Relaxed structures from a DFT study of SiClI3 adsorbed on Si-terminated ZrSi2(021) (axes c < a < b)

They can include metastable forms and reference structures, such as a clean host or a free molecule. Learned potentials proposed many of the starting structures, and made any amorphous part.

A slab (ClI3Si37Zr18), relaxed in rev-vdW-DF2 with the first 30 atoms held:
59
Lattice="9.9472 0 0 -3.7619 9.2084 0 0 0 27.5" pbc="T T F"
Si 2.498 0.55 6
Si 4.559 3.619 6
Si 6.621 6.689 6
Si 7.399 1.712 6.352
Si -0.487 4.781 6.352
Si 1.575 7.851 6.352
Zr 9.669 0.187 7.045
Zr 1.783 3.256 7.045
Zr 3.845 6.326 7.045
Zr 4.782 1.242 7.301
Zr 6.844 4.311 7.301
Zr -1.041 7.381 7.301
Si -0.833 2.787 7.993
Si 1.229 5.856 7.993
Si 3.291 8.926 7.993
Si 2.007 0.879 8.345
Si 4.068 3.949 8.345
Si 6.13 7.018 8.345
Si 5.917 2.707 9.291
Si -1.969 5.777 9.291
Si 0.093 8.846 9.291
Si 8.756 0.8 9.642
Si 0.871 3.869 9.642
Si 2.932 6.939 9.642
Zr 3.141 2.345 10.335
Zr 5.202 5.414 10.335
Zr -2.683 8.484 10.335
Zr 6.14 0.33 10.591
Zr 8.202 3.4 10.591
Zr 0.316 6.469 10.591
Si 0.514 1.885 11.294
Si 2.571 4.955 11.262
Si 4.635 8.02 11.294
Si 5.417 3.043 11.647
Si -2.482 6.126 11.666
Si -0.425 9.189 11.666
Si 7.257 1.807 12.586
Si -0.661 4.886 12.607
Si 1.412 7.973 12.607
Si 2.255 2.997 12.969
Si 4.264 5.988 12.969
Si -3.58 9.086 13.046
Zr 4.566 1.402 13.637
Zr 6.614 4.451 13.637
Zr -1.265 7.531 13.66
Zr -0.385 2.49 13.945
Zr 1.655 5.57 13.851
Zr 3.735 8.623 13.944
Si 1.917 1.039 14.385
Si 5.948 7.041 14.385
Si 3.862 4.087 14.54
Si 6.985 1.99 14.906
Si -0.89 5.072 14.949
Si 1.153 8.114 14.949
I -1.768 7.865 16.816
I -0.026 2.552 17.082
I 3.813 8.268 17.081
Si 9.872 0.05 17.742
Cl -3.712 9.175 19.815

A slab (ClI3Si37Zr18), relaxed in rev-vdW-DF2 with the first 30 atoms held:
59
Lattice="9.9472 0 0 -3.7619 9.2084 0 0 0 27.5" pbc="T T F"
Si 2.498 0.55 6
Si 4.559 3.619 6
Si 6.621 6.689 6
Si 7.399 1.712 6.352
Si -0.487 4.781 6.352
Si 1.575 7.851 6.352
Zr 9.669 0.187 7.045
Zr 1.783 3.256 7.045
Zr 3.845 6.326 7.045
Zr 4.782 1.242 7.301
Zr 6.844 4.311 7.301
Zr -1.041 7.381 7.301
Si -0.833 2.787 7.993
Si 1.229 5.856 7.993
Si 3.291 8.926 7.993
Si 2.007 0.879 8.345
Si 4.068 3.949 8.345
Si 6.13 7.018 8.345
Si 5.917 2.707 9.291
Si -1.969 5.777 9.291
Si 0.093 8.846 9.291
Si 8.756 0.8 9.642
Si 0.871 3.869 9.642
Si 2.932 6.939 9.642
Zr 3.141 2.345 10.335
Zr 5.202 5.414 10.335
Zr -2.683 8.484 10.335
Zr 6.14 0.33 10.591
Zr 8.202 3.4 10.591
Zr 0.316 6.469 10.591
Si 0.513 1.884 11.268
Si 2.577 4.96 11.316
Si 4.651 8.012 11.294
Si 5.417 3.055 11.643
Si -2.462 6.122 11.683
Si -0.427 9.165 11.663
Si 7.225 1.831 12.581
Si -0.623 4.891 12.575
Si 1.414 7.937 12.585
Si 2.163 2.941 12.904
Si 4.277 6.004 13.009
Si -3.529 9.137 13.018
Zr 4.536 1.403 13.599
Zr 6.592 4.465 13.661
Zr -1.269 7.547 13.741
Zr -0.417 2.507 13.846
Zr 3.728 8.647 13.88
Zr 1.629 5.545 13.992
Si 3.876 3.992 14.439
Si 5.933 7.152 14.434
Si 1.864 1.14 14.542
Si 6.99 1.949 14.914
Si 1.217 8.178 14.899
Si -0.924 4.92 14.976
I 5.537 4.91 16.532
I -1.636 8.078 16.929
Si -0.78 5.65 17.203
I 1.789 5.555 17.198
Cl -1.387 4.918 19.056

A slab (ClI3Si37Zr18), relaxed in rev-vdW-DF2 with the first 30 atoms held:
59
Lattice="9.9472 0 0 -3.7619 9.2084 0 0 0 27.5" pbc="T T F"
Si 2.498 0.55 6
Si 4.559 3.619 6
Si 6.621 6.689 6
Si 7.399 1.712 6.352
Si -0.487 4.781 6.352
Si 1.575 7.851 6.352
Zr 9.669 0.187 7.045
Zr 1.783 3.256 7.045
Zr 3.845 6.326 7.045
Zr 4.782 1.242 7.301
Zr 6.844 4.311 7.301
Zr -1.041 7.381 7.301
Si -0.833 2.787 7.993
Si 1.229 5.856 7.993
Si 3.291 8.926 7.993
Si 2.007 0.879 8.345
Si 4.068 3.949 8.345
Si 6.13 7.018 8.345
Si 5.917 2.707 9.291
Si -1.969 5.777 9.291
Si 0.093 8.846 9.291
Si 8.756 0.8 9.642
Si 0.871 3.869 9.642
Si 2.932 6.939 9.642
Zr 3.141 2.345 10.335
Zr 5.202 5.414 10.335
Zr -2.683 8.484 10.335
Zr 6.14 0.33 10.591
Zr 8.202 3.4 10.591
Zr 0.316 6.469 10.591
Si 0.509 1.88 11.291
Si 2.576 4.957 11.291
Si 4.636 8.022 11.273
Si 5.409 3.057 11.656
Si -2.474 6.116 11.653
Si -0.422 9.185 11.656
Si 7.247 1.828 12.6
Si -0.638 4.883 12.589
Si 1.41 7.947 12.6
Si 2.239 2.951 12.993
Si 4.321 6.03 13.006
Si -3.586 9.067 13.006
Zr 4.557 1.393 13.612
Zr 6.625 4.46 13.64
Zr -1.261 7.528 13.64
Zr -0.384 2.494 13.939
Zr 1.669 5.552 13.939
Zr 3.724 8.635 13.858
Si 1.869 0.966 14.418
Si 3.936 4.043 14.418
Si 5.93 7.153 14.552
Si 6.97 1.967 14.934
Si -0.915 5.069 14.909
Si 1.177 8.151 14.934
I -0.362 2.209 17.131
I 1.943 5.639 17.133
Cl 3.361 2.197 17.698
Si 1.685 3.323 18.112
I 1.396 3.516 20.543

A slab (ClI3Si37Zr18), relaxed in rev-vdW-DF2 with the first 30 atoms held:
59
Lattice="9.9472 0 0 -3.7619 9.2084 0 0 0 27.5" pbc="T T F"
Si 2.498 0.55 6
Si 4.559 3.619 6
Si 6.621 6.689 6
Si 7.399 1.712 6.352
Si -0.487 4.781 6.352
Si 1.575 7.851 6.352
Zr 9.669 0.187 7.045
Zr 1.783 3.256 7.045
Zr 3.845 6.326 7.045
Zr 4.782 1.242 7.301
Zr 6.844 4.311 7.301
Zr -1.041 7.381 7.301
Si -0.833 2.787 7.993
Si 1.229 5.856 7.993
Si 3.291 8.926 7.993
Si 2.007 0.879 8.345
Si 4.068 3.949 8.345
Si 6.13 7.018 8.345
Si 5.917 2.707 9.291
Si -1.969 5.777 9.291
Si 0.093 8.846 9.291
Si 8.756 0.8 9.642
Si 0.871 3.869 9.642
Si 2.932 6.939 9.642
Zr 3.141 2.345 10.335
Zr 5.202 5.414 10.335
Zr -2.683 8.484 10.335
Zr 6.14 0.33 10.591
Zr 8.202 3.4 10.591
Zr 0.316 6.469 10.591
Si 0.503 1.87 11.265
Si 2.564 4.961 11.259
Si 4.649 8.033 11.275
Si 5.442 3.029 11.642
Si -2.46 6.141 11.683
Si -0.433 9.166 11.674
Si 7.253 1.805 12.592
Si -0.631 4.891 12.588
Si 1.416 7.954 12.59
Si 2.228 2.937 12.943
Si 4.306 6.04 12.965
Si -3.519 9.049 13.07
Zr 4.585 1.354 13.616
Zr 6.654 4.46 13.621
Zr -1.233 7.524 13.733
Zr -0.376 2.482 13.84
Zr 1.658 5.537 13.871
Zr 3.756 8.617 13.874
Si 4.015 3.992 14.293
Si 1.881 1.085 14.523
Si 5.927 7.051 14.516
Si 7.036 1.956 14.935
Si 1.247 8.114 14.93
Si -0.799 4.923 15.017
I 2.878 4.67 16.485
I -1.868 8.084 16.879
Si -1.418 5.561 17.189
I 6.519 4.438 18.102
Cl 0.055 5.469 18.665
